Relaxed structures from a DFT study of the gas-phase ligand exchange PtCl2(CO)2 + AlI3 → PtClI(CO)2 + AlClI2

They can include metastable forms and fragments. Learned potentials proposed many of the starting structures.

A free molecule (2 C, 1 Cl, 1 I, 2 O and 1 Pt atoms, singlet), relaxed in ωB97X-D3(BJ):
7
pbc="F F F"
Pt 0.04 0.292 0.312
C -1.241 -1.063 -0.03
O -2.003 -1.872 -0.236
C 1.206 0.005 -1.205
O 1.911 -0.128 -2.076
Cl 1.501 1.969 0.861
I -1.414 0.796 2.373

The products' complex (1 Al, 2 C, 2 Cl, 3 I, 2 O and 1 Pt atoms, singlet), relaxed in ωB97X-D3(BJ):
11
pbc="F F F"
Pt 0.917 0.592 0.55
C 2.156 0.394 -0.949
O 2.925 0.367 -1.769
C -0.1 0.93 2.182
O -0.608 1.211 3.145
Cl -3.349 -0.416 -2.422
Cl -0.843 1.361 -0.859
Al -1.74 -0.727 -1.118
I 2.818 -0.214 2.06
I -2.32 -1.421 1.192
I 0.145 -2.077 -2.011

The reactants' complex (1 Al, 2 C, 2 Cl, 3 I, 2 O and 1 Pt atoms, singlet), relaxed in ωB97X-D3(BJ):
11
pbc="F F F"
Pt 1.11 -0.482 -0.162
C -0.135 -1.241 -1.43
O -0.796 -1.727 -2.202
C 2.466 -0.148 -1.439
O 3.292 0.071 -2.173
Cl 2.678 0.223 1.341
Cl -0.339 -0.978 1.629
Al -1.817 0.739 1.242
I -0.415 2.326 -0.092
I -2.491 1.522 3.46
I -3.552 -0.306 -0.174
